Relaxed point defects in GaHgSbTe (Pmn21)

Each is one defect in a periodic cell, named by the atoms that it adds and removes. Nearby atoms may have rearranged, and its site needn't be the most stable one. Unless it was free, the lattice is the bulk crystal's, which may come from another functional.

Sb in place of one Hg atom (Ga12Hg11Sb13Te12, charge +1), loosely relaxed in r2SCAN:
48
Lattice="0 9.039 -6.368 0 9.039 6.368 13.2804 0 0" pbc="T T T"
Sb 2.235 10.014 -5.029
Sb 6.643 10.021 -4.997
Sb 11.048 10.016 -5.028
Ga 6.64 7.966 -3.318
Ga 2.223 8.055 -3.256
Ga 11.058 8.06 -3.251
Hg 2.372 12.077 -3.271
Hg 10.908 12.088 -3.281
Hg 6.647 12.086 -3.216
Sb 0.001 8.046 -1.789
Sb 4.442 8.087 -1.796
Sb 8.837 8.088 -1.795
Te 0 12.23 -1.66
Te 0.004 3.403 -1.42
Te 4.429 3.401 -1.424
Te 8.855 3.403 -1.429
Te 4.451 12.438 -1.415
Te 8.836 12.443 -1.414
Ga 0.001 1.107 -0.108
Ga 4.452 1.084 -0.139
Ga 8.833 1.087 -0.141
Ga 0 10.081 -0.105
Ga 4.444 10.132 -0.104
Ga 8.835 10.135 -0.104
Hg 4.471 15.06 -0.069
Hg 8.809 15.066 -0.067
Hg 0.002 6.002 0.023
Hg 4.425 6.02 -0.017
Hg 8.849 6.017 -0.021
Sb 0 14.707 0.078
Sb 2.215 10.01 1.373
Sb 6.64 10.032 1.398
Sb 11.066 10.014 1.373
Te 6.639 5.65 1.735
Te 11.053 5.663 1.746
Te 6.641 14.692 1.739
Te 2.226 5.657 1.75
Te 2.334 14.734 1.885
Te 10.947 14.742 1.888
Ga 6.639 7.952 3.038
Ga 2.213 7.958 3.064
Ga 11.065 7.963 3.063
Hg 2.212 11.993 3.228
Hg 11.078 12.001 3.226
Hg 6.64 12.088 3.19
Sb 4.433 8.087 4.532
Sb 8.846 8.089 4.531
Sb 13.279 8.079 4.574

Sb in place of one Hg atom (Ga12Hg11Sb13Te12, charge +2, atomic moments summing to 0.6 μB), loosely relaxed in r2SCAN:
48
Lattice="0 9.039 -6.368 0 9.039 6.368 13.2804 0 0" pbc="T T T"
Sb 2.244 10.04 -5.005
Sb 6.643 10.036 -4.996
Sb 11.042 10.041 -5.005
Ga 2.213 8.043 -3.278
Ga 6.641 7.976 -3.325
Ga 11.067 8.045 -3.276
Hg 10.902 12.118 -3.252
Hg 2.378 12.112 -3.246
Hg 6.645 12.085 -3.202
Sb 0 8.066 -1.798
Sb 4.438 8.058 -1.814
Sb 8.841 8.058 -1.813
Te 0 12.299 -1.558
Te 0.002 3.403 -1.429
Te 4.435 3.417 -1.444
Te 8.852 3.417 -1.445
Te 4.454 12.425 -1.397
Te 8.83 12.429 -1.396
Ga 0.003 1.142 -0.051
Ga 4.453 1.113 -0.139
Ga 8.832 1.113 -0.138
Ga 0 10.076 -0.056
Ga 4.439 10.102 -0.119
Ga 8.84 10.104 -0.12
Hg 4.518 15.049 -0.085
Hg 8.76 15.052 -0.082
Hg 0 6.012 0.013
Hg 4.446 6.016 -0.01
Hg 8.83 6.014 -0.012
Sb -0.001 14.779 0.024
Sb 2.226 9.986 1.388
Sb 6.641 10.011 1.377
Sb 11.054 9.987 1.387
Te 2.223 5.652 1.738
Te 11.054 5.654 1.737
Te 6.639 5.644 1.752
Te 2.27 14.718 1.786
Te 6.638 14.685 1.767
Te 11.009 14.721 1.788
Ga 6.641 7.953 3.039
Ga 2.25 7.925 3.077
Ga 11.031 7.927 3.077
Hg 2.218 11.97 3.238
Hg 11.071 11.973 3.234
Hg 6.643 12.057 3.175
Sb 0 8.133 4.561
Sb 4.448 8.096 4.552
Sb 8.833 8.097 4.553

Hg in place of one Te atom (Ga12Hg13Sb12Te11, charge +2), relaxed in r2SCAN:
48
Lattice="0 9.039 -6.368 0 9.039 6.368 13.2804 0 0" pbc="T T T"
Sb 2.192 9.948 -5.013
Sb 11.094 9.948 -5.014
Sb 6.642 10.022 -4.979
Hg 2.584 12.109 -3.422
Hg 10.698 12.111 -3.427
Ga 2.233 7.909 -3.293
Ga 6.638 7.949 -3.324
Ga 11.045 7.914 -3.292
Hg 6.643 12.091 -3.204
Sb 4.44 8.034 -1.812
Sb 8.835 8.039 -1.814
Sb 13.278 8.002 -1.836
Te 0.001 3.424 -1.441
Te 4.432 3.391 -1.435
Te 8.851 3.389 -1.435
Hg 0.026 12.267 -1.388
Te 4.433 12.451 -1.376
Te 8.853 12.456 -1.378
Ga 4.446 10.098 -0.157
Ga 8.835 10.104 -0.158
Ga 0.003 1.14 -0.147
Ga 4.439 1.104 -0.109
Ga 8.846 1.102 -0.109
Hg 4.462 5.976 -0.02
Hg 8.808 5.977 -0.026
Hg 13.278 5.984 0.028
Ga 0.002 9.82 0.048
Hg 4.452 15.102 -0.006
Hg 8.825 15.108 -0.003
Hg 13.278 15.312 0.155
Sb 2.263 10.028 1.387
Sb 6.641 10.021 1.361
Sb 11.019 10.033 1.383
Te 2.235 14.651 1.727
Te 6.64 14.676 1.747
Te 11.042 14.655 1.731
Te 2.214 5.681 1.768
Te 6.638 5.653 1.772
Te 11.059 5.682 1.762
Ga 6.641 7.975 3.044
Ga 2.237 7.97 3.1
Ga 11.045 7.973 3.094
Hg 2.213 12.057 3.211
Hg 6.642 12.058 3.172
Hg 11.069 12.061 3.21
Sb -0.001 8.117 4.535
Sb 4.455 8.094 4.563
Sb 8.828 8.096 4.561

Hg in place of one Te atom (Ga12Hg13Sb12Te11, charge -2), loosely relaxed in r2SCAN:
48
Lattice="0 9.039 -6.368 0 9.039 6.368 13.2804 0 0" pbc="T T T"
Sb 6.639 9.937 -5.066
Sb 11.082 10.122 -4.911
Sb 2.204 10.159 -4.89
Hg 6.634 12.116 -3.471
Ga 2.187 7.95 -3.387
Ga 11.098 7.934 -3.379
Ga 6.642 7.958 -3.256
Hg 10.97 11.918 -2.7
Hg 2.27 11.939 -2.622
Sb 0.005 7.88 -1.831
Sb 4.386 8.074 -1.826
Sb 8.896 8.071 -1.824
Te 0.004 3.418 -1.474
Te 4.391 3.382 -1.46
Te 8.899 3.379 -1.46
Te 4.742 12.444 -1.334
Te 8.551 12.436 -1.341
Hg 13.233 12.442 -1.237
Hg 0.003 14.983 -0.562
Ga 0.002 10.052 -0.394
Ga 4.355 1.078 -0.114
Ga 8.916 1.076 -0.117
Ga 0.011 1.18 -0.058
Ga 4.468 10.116 -0.102
Ga 8.824 10.111 -0.097
Hg 4.283 6.026 -0.004
Hg 9.003 6.021 -0.006
Hg 4.36 15.063 0.048
Hg 8.919 15.055 0.045
Hg 0.005 5.914 0.069
Sb 2.169 10.004 1.26
Sb 11.121 9.994 1.267
Sb 6.643 9.935 1.44
Te 11.207 14.699 1.646
Te 6.642 5.694 1.665
Te 2.074 14.71 1.65
Te 6.642 14.724 1.767
Te 2.203 5.604 1.86
Te 11.083 5.607 1.861
Ga 2.21 8.003 3
Ga 11.073 8.004 3.013
Hg 2.198 12.077 3.059
Hg 11.092 12.071 3.057
Ga 6.639 7.914 3.154
Hg 6.644 12.066 3.167
Sb 0.005 8.308 4.495
Sb 4.377 8.059 4.572
Sb 8.898 8.055 4.573

Hg in place of one Te atom (Ga12Hg13Sb12Te11, charge -4), loosely relaxed in r2SCAN:
48
Lattice="0 9.039 -6.368 0 9.039 6.368 13.2804 0 0" pbc="T T T"
Sb 11.017 9.964 -5.105
Sb 2.218 10.24 -4.909
Sb 6.606 10.277 -4.89
Hg 12.025 12.118 -3.614
Ga 2.21 8.073 -3.386
Ga 6.615 8.07 -3.426
Ga 11.045 8.028 -3.282
Hg 1.381 12.271 -2.616
Hg 6.841 12.054 -2.272
Sb 4.418 8.1 -1.855
Sb 0.013 8.096 -1.822
Sb 8.804 8.125 -1.838
Te 4.069 12.397 -1.655
Te 4.404 3.348 -1.464
Te 8.863 3.341 -1.455
Te 9.579 12.383 -1.495
Te 13.256 3.35 -1.426
Hg 12.505 12.378 -0.75
Hg 0.126 14.844 -0.463
Ga 4.367 10.2 -0.19
Ga 0.056 0.991 -0.109
Ga 4.41 1.026 -0.07
Ga 8.732 0.996 -0.124
Hg 0.029 5.99 -0.098
Hg 4.434 6.021 -0.064
Hg 8.729 6.041 -0.059
Ga 13.251 10.073 -0.085
Ga 8.975 10.172 -0.117
Hg 4.341 14.902 -0.117
Hg 8.943 14.869 0.018
Sb 6.65 10.083 1.283
Sb 2.208 10.024 1.366
Sb 11.08 9.854 1.496
Te 11.021 5.713 1.647
Te 2.22 5.649 1.704
Te 6.607 14.718 1.708
Te 2.149 14.778 1.731
Te 6.599 5.56 1.758
Te 11.186 14.79 1.791
Ga 6.625 7.931 2.936
Ga 2.273 7.96 2.979
Hg 11.079 12.122 3.056
Hg 2.17 12.15 3.114
Ga 11.009 7.878 3.185
Hg 6.634 12.091 3.154
Sb 4.448 8.041 4.527
Sb 0.066 8.123 4.466
Sb 8.756 7.948 4.581

Hg in place of one Te atom (Ga12Hg13Sb12Te11, charge +1, atomic moments summing to 0.5 μB), relaxed in r2SCAN:
48
Lattice="0 9.039 -6.368 0 9.039 6.368 13.2804 0 0" pbc="T T T"
Sb 2.184 9.952 -4.992
Sb 6.641 10.011 -4.967
Sb 11.101 9.951 -4.992
Hg 2.565 12.125 -3.406
Hg 10.715 12.124 -3.408
Ga 2.205 7.901 -3.285
Ga 6.64 7.939 -3.298
Ga 11.075 7.902 -3.284
Hg 6.641 12.093 -3.198
Sb 0 7.974 -1.8
Sb 4.427 8.041 -1.809
Sb 8.852 8.043 -1.808
Te 0.002 3.401 -1.457
Te 4.417 3.384 -1.426
Te 8.868 3.381 -1.425
Te 4.432 12.439 -1.362
Te 8.85 12.44 -1.364
Hg 0.008 12.476 -1.237
Ga 0.004 10.039 -0.178
Ga 0.002 1.134 -0.139
Ga 4.432 1.092 -0.098
Ga 8.852 1.09 -0.096
Ga 4.422 10.09 -0.119
Ga 8.861 10.091 -0.117
Hg 13.276 15.097 -0.084
Hg 13.276 5.927 -0.002
Hg 4.449 5.982 -0.012
Hg 8.823 5.981 -0.016
Hg 4.421 15.085 0.029
Hg 8.857 15.085 0.026
Sb 2.198 10.007 1.349
Sb 11.088 10.008 1.346
Sb 6.641 10.017 1.371
Te 2.185 14.663 1.723
Te 11.092 14.664 1.724
Te 2.207 5.689 1.775
Te 6.638 5.664 1.782
Te 11.067 5.688 1.777
Te 6.641 14.675 1.756
Ga 2.225 7.997 3.09
Ga 6.64 7.983 3.076
Ga 11.057 7.999 3.089
Hg 2.229 12.048 3.162
Hg 11.056 12.046 3.162
Hg 6.643 12.055 3.189
Sb 0 8.137 4.539
Sb 4.434 8.076 4.58
Sb 8.847 8.077 4.578

Hg in place of one Te atom (Ga12Hg13Sb12Te11, charge -1, atomic moments summing to 0.5 μB), loosely relaxed in r2SCAN:
48
Lattice="0 9.039 -6.368 0 9.039 6.368 13.2804 0 0" pbc="T T T"
Sb 6.641 10.016 -4.979
Sb 2.19 10.025 -4.945
Sb 11.115 10.026 -4.938
Ga 2.185 7.886 -3.338
Ga 11.1 7.893 -3.32
Ga 6.641 7.967 -3.259
Hg 6.636 12.125 -3.253
Hg 10.947 12.076 -3.079
Hg 2.291 12.023 -3.018
Sb 0.008 7.868 -1.795
Sb 4.396 8.059 -1.813
Sb 8.884 8.067 -1.809
Te 0.008 3.411 -1.463
Te 4.395 3.393 -1.442
Te 8.894 3.385 -1.442
Te 8.762 12.451 -1.351
Hg 13.254 12.322 -1.31
Te 4.528 12.445 -1.346
Hg 13.225 14.877 -0.602
Ga 0.019 10.003 -0.316
Ga 4.409 1.099 -0.093
Ga 8.881 1.1 -0.076
Ga 0.011 1.163 -0.105
Ga 4.435 10.11 -0.098
Ga 8.862 10.116 -0.094
Hg 4.359 6.011 0.007
Hg 8.908 6.003 -0.007
Hg 0.017 5.884 0.068
Hg 4.358 15.069 0.073
Hg 8.913 15.069 0.067
Sb 2.177 10.005 1.311
Sb 11.127 10.006 1.303
Sb 6.647 9.993 1.406
Te 2.049 14.689 1.633
Te 6.642 5.685 1.74
Te 11.207 14.694 1.654
Te 2.218 5.652 1.849
Te 11.066 5.672 1.833
Te 6.639 14.723 1.768
Ga 2.22 8.021 3.066
Ga 6.643 7.965 3.126
Ga 11.061 8.037 3.071
Hg 2.216 12.106 3.076
Hg 11.078 12.093 3.081
Hg 6.641 12.086 3.176
Sb 0.001 8.249 4.522
Sb 4.41 8.069 4.599
Sb 8.873 8.077 4.606

Hg in place of one Te atom (Ga12Hg13Sb12Te11, charge -3, atomic moments summing to 0.5 μB), relaxed in r2SCAN:
48
Lattice="0 9.039 -6.368 0 9.039 6.368 13.2804 0 0" pbc="T T T"
Sb 11.123 9.921 -5.074
Sb 6.625 10.134 -4.955
Sb 2.252 10.245 -4.874
Hg 11.979 12.186 -3.678
Ga 2.211 8.039 -3.411
Ga 6.633 8.018 -3.357
Ga 11.068 7.986 -3.235
Hg 6.777 12.063 -2.867
Hg 1.419 12.187 -2.554
Sb 0.045 8.043 -1.811
Sb 4.411 8.1 -1.85
Sb 8.823 8.125 -1.802
Te 4.249 12.396 -1.591
Te 9.263 12.387 -1.496
Te 4.4 3.366 -1.443
Te 8.892 3.353 -1.434
Te 13.274 3.358 -1.423
Hg 12.345 12.421 -0.824
Hg 13.27 14.888 -0.383
Ga 13.227 10.123 -0.196
Ga 4.39 10.182 -0.152
Ga 0.137 1.015 -0.118
Ga 4.38 1.039 -0.091
Ga 8.832 1.037 -0.091
Hg 0.121 5.968 -0.052
Hg 4.405 6.037 -0.057
Ga 8.91 10.169 -0.076
Hg 4.366 14.923 -0.107
Hg 8.789 6.019 -0.047
Hg 8.872 14.863 0.026
Sb 2.169 10.045 1.325
Sb 6.635 10.072 1.348
Sb 11.083 9.874 1.459
Te 11.076 5.761 1.674
Te 2.128 14.746 1.68
Te 6.586 14.706 1.75
Te 2.269 5.614 1.764
Te 6.623 5.63 1.753
Te 11.114 14.771 1.803
Ga 2.262 7.968 2.958
Ga 6.643 7.964 3.02
Hg 2.187 12.137 3.11
Hg 11.101 12.096 3.068
Ga 11.023 7.939 3.203
Hg 6.637 12.094 3.199
Sb 0.077 8.123 4.484
Sb 4.43 8.05 4.533
Sb 8.791 7.973 4.639

Hg in place of one Sb atom (Ga12Hg13Sb11Te12, charge +1), loosely relaxed in r2SCAN:
48
Lattice="0 9.039 -6.368 0 9.039 6.368 13.2804 0 0" pbc="T T T"
Sb 2.267 10 -5.037
Sb 10.993 10.017 -5.023
Sb 6.634 10.056 -4.962
Ga 2.203 7.977 -3.307
Ga 6.639 7.972 -3.321
Ga 11.071 7.984 -3.305
Hg 2.258 12.175 -3.334
Hg 11.017 12.204 -3.334
Hg 6.644 12.095 -3.159
Sb 13.278 8.023 -1.819
Sb 4.424 8.089 -1.831
Sb 8.853 8.083 -1.825
Te -0.001 3.425 -1.522
Te 0 12.334 -1.529
Te 4.395 12.434 -1.474
Te 8.884 12.44 -1.465
Te 4.445 3.418 -1.432
Te 8.843 3.43 -1.424
Ga 4.492 1.113 -0.156
Ga 8.774 1.122 -0.154
Hg 4.595 15.033 -0.159
Hg 8.677 15.041 -0.156
Ga 0.001 10.069 -0.104
Ga 4.409 10.139 -0.144
Ga 8.868 10.139 -0.145
Hg 4.439 6.039 -0.028
Hg 8.851 6.046 -0.002
Ga 13.265 1.364 0.058
Hg 0.006 6.012 0.051
Hg 0.002 14.247 0.551
Sb 6.64 10.065 1.309
Sb 2.232 9.95 1.382
Sb 11.049 9.965 1.381
Te 6.638 5.653 1.727
Te 2.42 14.716 1.732
Te 10.862 14.73 1.723
Te 2.246 5.749 1.782
Te 11.055 5.779 1.803
Te 6.637 14.679 1.782
Ga 6.639 7.995 2.93
Hg 2.307 12.036 3.126
Hg 10.97 12.056 3.118
Hg 6.647 12.046 3.176
Ga 2.313 8.01 3.262
Ga 10.973 8.054 3.283
Hg 0.012 8.248 4.304
Sb 4.572 8.119 4.533
Sb 8.705 8.126 4.536

Hg in place of one Sb atom (Ga12Hg13Sb11Te12, charge +3), loosely relaxed in r2SCAN:
48
Lattice="0 9.039 -6.368 0 9.039 6.368 13.2804 0 0" pbc="T T T"
Sb 2.281 9.979 -5.002
Sb 6.64 9.972 -4.972
Sb 11.002 9.979 -4.999
Ga 6.64 7.926 -3.284
Ga 11.05 7.949 -3.284
Ga 2.231 7.952 -3.283
Hg 2.283 12.028 -3.175
Hg 10.996 12.027 -3.171
Hg 6.642 12.066 -3.248
Sb -0.001 8.038 -1.849
Sb 8.851 8.047 -1.79
Sb 4.429 8.052 -1.79
Te 0.004 3.44 -1.467
Te 0 12.385 -1.497
Te 4.458 12.408 -1.451
Te 4.48 3.402 -1.397
Te 8.819 3.402 -1.396
Te 8.82 12.411 -1.448
Ga -0.001 10.083 -0.176
Ga 4.477 1.098 -0.133
Ga 8.804 1.099 -0.129
Ga 4.473 10.109 -0.13
Ga 8.792 10.108 -0.137
Hg 4.523 14.976 -0.125
Hg 8.758 14.988 -0.129
Hg 4.46 5.996 -0.003
Hg 8.838 5.995 0.001
Hg 0.001 6.074 0.01
Ga 0.001 1.397 0.142
Hg 0.001 14.231 0.668
Sb 2.203 10.106 1.337
Sb 11.066 10.102 1.323
Sb 6.636 10.03 1.406
Te 6.641 14.681 1.742
Te 2.181 5.618 1.769
Te 6.644 5.635 1.768
Te 11.105 5.619 1.775
Te 2.43 14.675 1.798
Te 10.851 14.673 1.794
Ga 2.572 7.951 2.795
Ga 10.719 7.957 2.798
Ga 6.64 7.952 3.03
Hg 6.652 12.118 3.152
Hg 10.985 12.053 3.24
Hg 2.31 12.058 3.251
Hg 13.252 8.785 4.082
Sb 4.485 8.073 4.577
Sb 8.799 8.082 4.572

Hg in place of one Sb atom (Ga12Hg13Sb11Te12, charge -1), loosely relaxed in r2SCAN:
48
Lattice="0 9.039 -6.368 0 9.039 6.368 13.2804 0 0" pbc="T T T"
Sb 2.141 10.042 -5.083
Sb 11.139 10.035 -5.085
Sb 6.642 10.089 -4.946
Ga 2.165 8.001 -3.357
Ga 11.112 7.997 -3.355
Ga 6.639 8.008 -3.285
Hg 2.265 12.104 -3.292
Hg 11.022 12.102 -3.299
Hg 6.648 12.093 -3.08
Sb -0.001 8.046 -1.782
Sb 4.387 8.089 -1.836
Sb 8.89 8.084 -1.834
Te 4.394 3.38 -1.461
Te 8.889 3.382 -1.459
Te 0 3.617 -1.495
Te 0.001 12.216 -1.507
Te 4.378 12.437 -1.391
Te 8.912 12.434 -1.388
Hg 13.273 14.864 -0.462
Ga 0.001 1.239 -0.404
Ga 4.434 1.102 -0.084
Ga 8.847 1.101 -0.085
Hg 4.416 5.991 -0.072
Hg 8.849 5.992 -0.063
Ga 4.381 10.118 -0.096
Ga 8.903 10.113 -0.096
Ga 0 10.024 -0.022
Hg 0.001 6.064 0.118
Hg 4.463 15.063 0.052
Hg 8.811 15.059 0.058
Sb 6.642 10.012 1.346
Sb 2.213 9.928 1.484
Sb 11.07 9.918 1.488
Te 2.12 14.762 1.638
Te 11.155 14.757 1.642
Te 6.632 5.64 1.72
Te 2.273 5.717 1.796
Te 11.004 5.712 1.79
Te 6.635 14.691 1.843
Ga 6.639 7.949 3.006
Hg 2.178 12.164 3.057
Hg 11.099 12.158 3.056
Hg 6.643 12.01 3.218
Ga 2.289 7.928 3.351
Ga 10.99 7.916 3.356
Hg 0 8.197 4.455
Sb 4.562 8.076 4.617
Sb 8.715 8.072 4.621

Hg in place of one Sb atom (Ga12Hg13Sb11Te12, charge -3), relaxed in r2SCAN:
48
Lattice="0 9.039 -6.368 0 9.039 6.368 13.2804 0 0" pbc="T T T"
Sb 6.644 9.979 -5.02
Sb 2.175 10.029 -4.932
Sb 11.11 10.031 -4.934
Ga 2.226 7.945 -3.282
Ga 11.054 7.948 -3.283
Ga 6.639 7.963 -3.291
Hg 6.648 12.103 -3.293
Hg 2.192 12.078 -3.126
Hg 11.104 12.079 -3.128
Sb -0.001 8.065 -1.793
Sb 4.44 8.092 -1.787
Sb 8.839 8.096 -1.788
Te 0.002 3.347 -1.404
Te 4.43 3.328 -1.427
Te 8.85 3.327 -1.428
Te 0.007 12.501 -1.355
Te 4.489 12.486 -1.441
Te 8.807 12.486 -1.442
Ga 0.003 0.915 -0.18
Ga 0.001 10.152 -0.157
Ga 4.377 1.023 -0.093
Ga 8.908 1.021 -0.095
Hg 0.002 5.912 -0.108
Hg 4.42 5.972 -0.058
Hg 8.853 5.975 -0.064
Ga 4.439 10.187 -0.136
Ga 8.847 10.189 -0.133
Hg 13.271 15.348 -0.054
Hg 4.347 15.13 0.029
Hg 8.926 15.126 0.032
Sb 2.242 9.968 1.326
Sb 11.043 9.962 1.33
Sb 6.642 9.979 1.376
Te 2.236 5.591 1.675
Te 11.04 5.586 1.665
Te 6.64 5.707 1.743
Te 6.635 14.712 1.75
Te 2.236 14.647 1.863
Te 11.035 14.646 1.87
Ga 2.082 7.898 3.046
Ga 11.2 7.886 3.045
Ga 6.641 7.979 3.189
Hg 2.181 11.994 3.163
Hg 11.1 11.988 3.167
Hg 6.64 12.052 3.153
Hg -0.001 8.228 4.371
Sb 4.34 8.067 4.503
Sb 8.94 8.062 4.504

Hg in place of one Sb atom (Ga12Hg13Sb11Te12, charge +2, atomic moments summing to 0.5 μB), loosely relaxed in r2SCAN:
48
Lattice="0 9.039 -6.368 0 9.039 6.368 13.2804 0 0" pbc="T T T"
Sb 2.279 10.003 -5.013
Sb 6.64 10.03 -4.975
Sb 10.999 10.007 -5.009
Ga 2.205 7.977 -3.291
Ga 6.637 7.961 -3.315
Ga 11.068 7.978 -3.29
Hg 2.283 12.134 -3.263
Hg 10.999 12.138 -3.259
Hg 6.645 12.084 -3.195
Sb 13.277 8.037 -1.819
Sb 4.426 8.081 -1.819
Sb 8.848 8.079 -1.818
Te 13.279 3.423 -1.507
Te 0.003 12.37 -1.528
Te 4.431 12.433 -1.457
Te 8.851 12.436 -1.451
Te 4.452 3.42 -1.411
Te 8.838 3.429 -1.409
Ga 4.483 1.112 -0.148
Ga 8.796 1.118 -0.146
Ga 0 10.096 -0.14
Ga 4.44 10.129 -0.14
Ga 8.832 10.129 -0.14
Hg 4.564 15.029 -0.133
Hg 8.709 15.038 -0.136
Hg 0.002 6.019 0.02
Hg 4.466 6.034 -0.018
Hg 8.828 6.039 -0.011
Ga 13.278 1.405 0.12
Hg 0 14.244 0.588
Sb 11.059 10.043 1.347
Sb 2.218 10.043 1.352
Sb 6.637 10.058 1.355
Te 6.643 5.649 1.75
Te 2.22 5.699 1.766
Te 11.067 5.705 1.776
Te 2.417 14.713 1.76
Te 6.639 14.682 1.765
Te 10.861 14.717 1.754
Ga 2.378 8.001 3.049
Ga 6.636 7.982 2.98
Ga 10.895 8.012 3.052
Hg 2.31 12.064 3.174
Hg 6.647 12.079 3.183
Hg 10.97 12.071 3.163
Hg 13.278 8.345 4.187
Sb 4.512 8.107 4.547
Sb 8.76 8.116 4.547

Hg in place of one Ga atom (Ga11Hg13Sb12Te12, charge -1), relaxed in r2SCAN:
48
Lattice="0 9.039 -6.368 0 9.039 6.368 13.2804 0 0" pbc="T T T"
Sb 6.639 10.01 -4.996
Sb 2.286 10.026 -4.935
Sb 10.995 10.026 -4.936
Ga 2.241 7.975 -3.287
Ga 6.636 7.972 -3.29
Ga 11.033 7.981 -3.281
Hg 6.642 12.051 -3.185
Hg 11.008 12.069 -3.151
Hg 2.271 12.055 -3.136
Sb 4.438 8.047 -1.776
Sb 8.834 8.049 -1.776
Sb 13.279 8.087 -1.819
Te 0.003 3.535 -1.533
Te 4.419 3.366 -1.444
Te 8.861 3.365 -1.446
Te 4.467 12.439 -1.374
Te 8.817 12.44 -1.375
Te 13.277 12.417 -1.435
Hg 0.001 1.075 -0.106
Ga 4.428 1.076 -0.09
Ga 8.851 1.077 -0.089
Ga 4.427 10.111 -0.104
Ga 8.852 10.113 -0.103
Ga 13.279 10.12 -0.128
Hg 13.274 15.033 -0.056
Hg 0.001 6.012 -0.047
Hg 4.442 5.964 -0.016
Hg 8.825 5.962 -0.021
Hg 4.433 15.087 -0.003
Hg 8.841 15.085 -0.003
Sb 2.211 10.006 1.377
Sb 6.64 10.001 1.388
Sb 11.068 10.01 1.379
Te 2.222 5.606 1.717
Te 11.052 5.614 1.71
Te 2.215 14.724 1.734
Te 11.058 14.729 1.738
Te 6.637 5.642 1.783
Te 6.637 14.702 1.773
Ga 2.199 7.908 3.022
Ga 11.076 7.912 3.023
Ga 6.639 7.958 3.085
Hg 2.186 12.099 3.139
Hg 11.099 12.105 3.139
Hg 6.64 12.06 3.181
Sb 13.278 8.003 4.484
Sb 4.408 8.082 4.549
Sb 8.868 8.081 4.551

Ga in place of one Te atom (Ga13Hg12Sb12Te11, charge +1), loosely relaxed in r2SCAN:
48
Lattice="0 9.039 -6.368 0 9.039 6.368 13.2804 0 0" pbc="T T T"
Sb 2.191 9.96 -4.991
Sb 6.638 10.037 -4.972
Sb 11.083 9.959 -4.995
Hg 2.627 12.154 -3.458
Hg 10.627 12.154 -3.469
Ga 2.209 7.917 -3.282
Ga 11.074 7.915 -3.286
Ga 6.642 7.966 -3.301
Hg 6.626 12.106 -3.175
Sb 0.001 7.949 -1.802
Sb 4.428 8.051 -1.81
Sb 8.856 8.051 -1.812
Te 0.003 3.363 -1.475
Te 4.421 3.398 -1.43
Te 8.866 3.393 -1.431
Te 8.855 12.458 -1.351
Te 4.405 12.456 -1.341
Ga 0.044 12.324 -0.894
Hg 0.004 14.805 -0.395
Ga 0.012 9.977 -0.176
Ga 4.431 1.096 -0.113
Ga 8.845 1.089 -0.117
Ga 13.278 1.123 -0.114
Ga 4.415 10.092 -0.113
Ga 8.875 10.097 -0.118
Hg 13.274 5.865 -0.045
Hg 4.447 5.997 -0.01
Hg 8.822 5.996 -0.013
Hg 4.404 15.115 0.085
Hg 8.882 15.109 0.077
Sb 2.203 10.009 1.375
Sb 6.645 10.018 1.367
Sb 11.094 10.022 1.362
Te 2.121 14.705 1.698
Te 11.166 14.701 1.69
Te 2.197 5.714 1.766
Te 6.635 5.67 1.78
Te 11.073 5.713 1.765
Te 6.645 14.695 1.764
Ga 2.205 8.005 3.125
Ga 6.638 7.985 3.079
Ga 11.071 8.013 3.111
Hg 2.258 12.12 3.125
Hg 11.03 12.119 3.126
Hg 6.643 12.059 3.182
Sb 4.432 8.068 4.584
Sb 8.847 8.066 4.578
Sb 13.274 8.11 4.595

Ga in place of one Te atom (Ga13Hg12Sb12Te11, charge +3), relaxed in r2SCAN:
48
Lattice="0 9.039 -6.368 0 9.039 6.368 13.2804 0 0" pbc="T T T"
Sb 2.203 9.956 -4.999
Sb 11.1 9.96 -4.984
Sb 6.649 10.078 -4.921
Hg 2.599 12.185 -3.435
Hg 10.657 12.181 -3.437
Ga 2.272 7.913 -3.252
Ga 6.638 7.966 -3.328
Ga 11.009 7.914 -3.241
Hg 6.628 12.146 -3.14
Ga 0.05 10.945 -2.631
Sb 0.001 7.924 -1.797
Sb 4.471 8.072 -1.785
Sb 8.804 8.071 -1.785
Te 13.279 3.448 -1.459
Te 4.425 3.433 -1.408
Te 8.859 3.431 -1.407
Te 4.404 12.487 -1.356
Te 8.86 12.487 -1.358
Ga 4.492 1.149 -0.099
Ga 8.816 1.148 -0.093
Ga 0.006 1.184 -0.144
Ga 4.47 10.133 -0.141
Ga 8.808 10.134 -0.144
Hg 4.516 6.015 -0.006
Hg 8.769 6.013 -0.009
Hg 4.449 15.138 0.027
Hg 8.818 15.138 0.026
Hg 13.279 5.852 0.124
Ga -0.001 9.682 0.162
Hg 13.265 15.413 0.224
Sb 2.286 10.058 1.396
Sb 6.641 10.067 1.4
Sb 10.993 10.055 1.393
Te 2.228 14.687 1.744
Te 2.261 5.734 1.774
Te 6.641 5.69 1.822
Te 11.019 5.734 1.776
Te 6.635 14.694 1.76
Te 11.034 14.688 1.754
Ga 2.246 8.021 3.135
Ga 6.642 8.021 3.078
Ga 11.038 8.022 3.135
Hg 2.235 12.099 3.208
Hg 6.642 12.1 3.211
Hg 11.041 12.093 3.206
Sb 4.457 8.121 4.596
Sb 8.829 8.122 4.597
Sb 0.002 8.159 4.556
